Relaxed surfaces of LaBiO2Te (Cmcm)

Miller indices refer to the conventional cell with roughly a = 5.8 Å, b = 12.9 Å, c = 5.7 Å. A slab's termination, or an adsorbate's site, needn't be the most stable one. Unless it was free, the lattice is the bulk crystal's, which may come from another functional.

A (010) slab (4 Bi, 4 La, 8 O and 4 Te atoms), relaxed in r2SCAN+rVV10:
20
Lattice="5.7304 0 0 0 5.7311 0 0 0 28.356" pbc="T T F"
Te 0 1.433 8.028
La 0 4.298 9.73
Bi 2.865 1.433 9.844
O 1.503 2.913 10.982
O 4.228 2.913 10.982
O 1.503 5.684 10.982
O 4.228 5.684 10.982
La 0 1.433 12.199
Bi 2.865 4.298 12.186
Te 2.865 1.433 14.192
Te 0 4.298 14.164
Bi 0 1.433 16.17
La 2.865 4.298 16.157
O 1.363 0.047 17.374
O 4.368 0.047 17.374
O 1.363 2.818 17.374
O 4.368 2.818 17.374
Bi 0 4.298 18.512
La 2.865 1.433 18.626
Te 2.865 4.298 20.328

A (110) slab (6 Bi, 6 La, 12 O and 6 Te atoms), relaxed in r2SCAN+rVV10:
30
Lattice="5.7311 0 0 0 7.0126 0 0 0 30.4075" pbc="T T F"
Bi 1.433 5.948 8.291
Te 4.298 3.995 8.633
O 0.081 0.492 8.739
O 2.784 0.492 8.739
La 1.433 2.262 9.424
La 4.298 0.019 10.401
Te 1.433 5.269 11.188
O 0.014 1.794 11.329
O 2.851 1.794 11.329
Bi 4.298 3.372 12.01
Bi 1.433 1.357 13.068
O 0.017 2.94 13.84
O 2.849 2.94 13.84
Te 4.298 6.377 13.886
La 1.433 4.68 14.755
La 4.298 2.343 15.653
Te 1.433 0.647 16.521
O 2.882 4.084 16.568
O 5.714 4.084 16.568
Bi 4.298 5.667 17.34
Bi 1.433 3.652 18.397
O 2.88 5.23 19.079
O 5.717 5.23 19.079
Te 4.298 1.755 19.22
La 1.433 7.005 20.007
La 4.298 4.762 20.984
O 2.947 6.532 21.669
O 5.65 6.532 21.669
Te 1.433 3.029 21.775
Bi 4.298 1.076 22.117

A (131) slab (8 Bi, 8 La, 16 O and 8 Te atoms), relaxed in r2SCAN+rVV10:
40
Lattice="8.1045 0 0 2.0269 8.8269 0 0 0 25.9705" pbc="T T F"
O 3.04 8.023 7.923
O 7.116 8.036 8.009
Te 1.041 3.133 8.641
Te 5.054 3.073 8.559
La 3.053 5.776 8.554
Bi 7.071 5.813 8.637
La 3.022 0.143 8.664
Bi 9.097 8.801 8.758
O 5.097 6.672 9.386
O 9.088 6.705 9.389
O 7.062 5.403 10.793
O 3.071 5.368 10.89
Te 0.999 0.199 11.415
La 7.101 3.024 11.355
Bi 3 3.153 11.375
Te 5.092 0.256 11.469
Bi 5.068 6.144 11.641
La 9.114 6.258 11.773
O 5.057 4.011 12.242
O 1.03 3.952 12.278
O 3.022 2.54 13.692
O 7.099 2.481 13.729
La 3.042 0.234 14.197
Bi 7.089 0.348 14.329
Te 7.065 6.236 14.502
Bi 1.051 3.338 14.596
La 5.056 3.467 14.615
Te 3.053 6.292 14.555
O 0.981 1.124 15.081
O 5.094 1.088 15.177
O 5.095 8.613 16.582
O 9.086 8.647 16.584
Bi 5.086 6.518 17.213
Bi 5.085 0.678 17.333
Te 3.011 3.359 17.33
La 9.134 6.349 17.307
La 0.999 0.716 17.417
Te 7.102 3.419 17.411
O 3.039 7.296 18.047
O 7.068 7.283 17.962

A (130) slab (6 Bi, 6 La, 12 O and 6 Te atoms), relaxed in r2SCAN+rVV10:
30
Lattice="5.7311 0 0 0 10.7169 0 0 0 27.5503" pbc="T T F"
Te 4.298 9.081 8.019
La 1.433 7.668 9.212
O 0.095 5.769 9.52
O 2.77 5.769 9.52
Bi 1.433 4.174 9.914
Bi 4.298 9.815 10.871
Te 4.298 2.604 11.11
La 4.298 6.182 11.144
O 0.051 8.177 11.161
O 2.814 8.177 11.161
Te 1.433 5 12.795
La 1.433 1.569 12.9
O 0.064 10.341 12.884
O 2.801 10.341 12.884
Bi 1.433 8.622 12.959
Bi 4.298 3.642 14.591
La 4.298 10.695 14.65
O 2.93 1.923 14.666
O 5.667 1.923 14.666
Te 4.298 7.264 14.756
O 2.917 4.087 16.389
O 5.68 4.087 16.389
La 1.433 6.082 16.406
Te 1.433 9.66 16.44
Bi 1.433 2.449 16.679
Bi 4.298 8.09 17.636
O 2.961 6.495 18.03
O 5.636 6.495 18.03
La 4.298 4.596 18.338
Te 1.433 3.183 19.532
